Relaxed structures: GaP/Al0.1875Ga0.8125As0.125P0.875 on Al0.1875Ga0.8125As0.125P0.875(001)

Each layer is strained to the substrate's lattice, and an alloy is one quasirandom cell.

Bulk GaP, strained in its (001) plane (GaP), relaxed in r2SCAN+rVV10:
{"group": "I-4m2", "cell": {"a": 3.866, "c": 5.409}, "sites": [["Ga", "2a", 0, 0, 0], ["P", "2d", 0, 0.5, 0.75]]}

Bulk Al0.1875Ga0.8125As0.125P0.875, strained in its (001) plane (3 Al, 2 As, 13 Ga and 14 P atoms), relaxed in r2SCAN+rVV10:
32
Lattice="7.7315 0 0 0 7.7315 0 0 0 10.9318" pbc="T T T"
Ga 3.825 0 0.647
Al 0.045 7.727 0.635
Ga 0.001 3.874 0.674
Ga 3.864 3.866 0.683
P 1.926 3.873 2.035
P 5.804 3.874 2.036
P 1.927 7.723 2.04
As 5.808 7.723 2.036
Ga 1.894 1.939 3.377
Ga 5.838 1.978 3.415
Ga 1.932 5.791 3.415
Ga 5.798 5.754 3.452
P 0.008 1.94 4.792
As 3.858 1.935 4.797
P 0.007 5.792 4.793
P 3.857 5.79 4.793
Ga 0.007 3.868 6.156
Ga 3.859 3.905 6.193
Al 0 7.73 6.152
Al 3.866 7.685 6.192
P 1.926 3.873 7.524
P 5.805 3.873 7.524
P 1.924 7.725 7.53
P 5.807 7.725 7.53
Ga 1.934 1.945 8.874
Ga 5.797 1.938 8.884
Ga 1.927 5.788 8.884
Ga 5.804 5.795 8.893
P 0.006 1.946 10.238
P 3.859 1.943 10.239
P 0.006 5.79 10.239
P 3.859 5.789 10.238

A superlattice of the two layers (4 Al, 4 As, 44 Ga and 44 P atoms), relaxed in r2SCAN:
96
Lattice="7.7315 0 0 0 7.7315 0 0 0 32.6236" pbc="T T T"
Ga 0.011 3.868 0.674
Ga 3.854 3.906 0.714
Ga 0 7.728 0.657
Ga 3.865 7.689 0.696
P 5.808 3.874 2.031
P 1.923 7.722 2.031
P 5.808 7.723 2.028
P 1.922 3.874 2.052
Ga 1.931 1.928 3.381
Ga 5.8 1.932 3.374
Ga 1.921 5.803 3.398
Ga 5.809 5.799 3.39
P 3.867 1.931 4.728
P 7.729 1.931 4.733
P 3.867 5.8 4.732
P 7.729 5.8 4.752
Ga 3.867 0.001 6.084
Ga 7.73 0.005 6.091
Ga -0.001 3.862 6.089
Ga 3.866 3.865 6.082
P 1.934 0.002 7.437
P 5.797 0.002 7.437
P 1.934 3.865 7.437
P 5.797 3.865 7.437
Ga 1.933 1.933 8.789
Ga 5.798 1.932 8.787
Ga 1.933 5.799 8.787
Ga 5.798 5.8 8.785
P 3.867 1.932 10.137
P 7.73 1.932 10.138
P 3.867 5.802 10.137
P 7.73 5.801 10.138
Ga 0 0.001 11.494
Ga 3.867 0.002 11.491
Ga 3.87 3.865 11.481
Ga 7.727 3.866 11.486
P 1.935 0.003 12.844
P 5.797 0.003 12.847
P 1.936 3.865 12.821
P 5.795 3.865 12.842
Ga 1.935 1.947 14.184
Ga 5.797 1.936 14.2
Ga 1.94 5.787 14.176
Ga 5.793 5.798 14.193
P 0.009 1.946 15.545
P 3.857 1.943 15.55
P 0.009 5.791 15.524
P 3.858 5.791 15.547
Ga 3.823 0 16.885
Ga 0.003 3.881 16.902
Ga 3.863 3.867 16.92
Al 0.047 7.723 16.863
P 1.925 3.875 18.268
P 5.807 3.876 18.267
P 1.924 7.722 18.273
As 5.811 7.721 18.265
Ga 1.893 1.939 19.608
Ga 5.841 1.977 19.641
Ga 1.931 5.792 19.647
Ga 5.799 5.755 19.681
P 0.008 1.938 21.021
As 3.859 1.933 21.021
P 0.007 5.793 21.023
P 3.858 5.791 21.021
Ga 0.007 3.867 22.382
Ga 3.86 3.904 22.415
Al 0 7.73 22.379
Al 3.866 7.686 22.417
P 1.927 3.872 23.747
P 5.805 3.871 23.748
P 1.925 7.725 23.752
P 5.807 7.725 23.753
Ga 1.934 1.944 25.095
Ga 5.797 1.937 25.104
Ga 1.926 5.787 25.104
Ga 5.805 5.794 25.113
P 0.006 1.944 26.457
P 3.859 1.941 26.458
P 0.006 5.79 26.457
P 3.859 5.789 26.458
Ga 3.825 0 27.796
Ga 0.001 3.874 27.822
Ga 3.864 3.865 27.832
Al 0.044 7.726 27.783
P 1.926 3.872 29.183
P 5.804 3.874 29.185
P 1.926 7.722 29.185
As 5.808 7.721 29.184
Ga 1.89 1.935 30.521
Ga 5.841 1.975 30.559
Ga 1.932 5.793 30.56
Ga 5.796 5.755 30.599
P 0.01 1.941 31.933
As 3.856 1.941 31.934
P 0.008 5.789 31.931
P 3.855 5.787 31.936
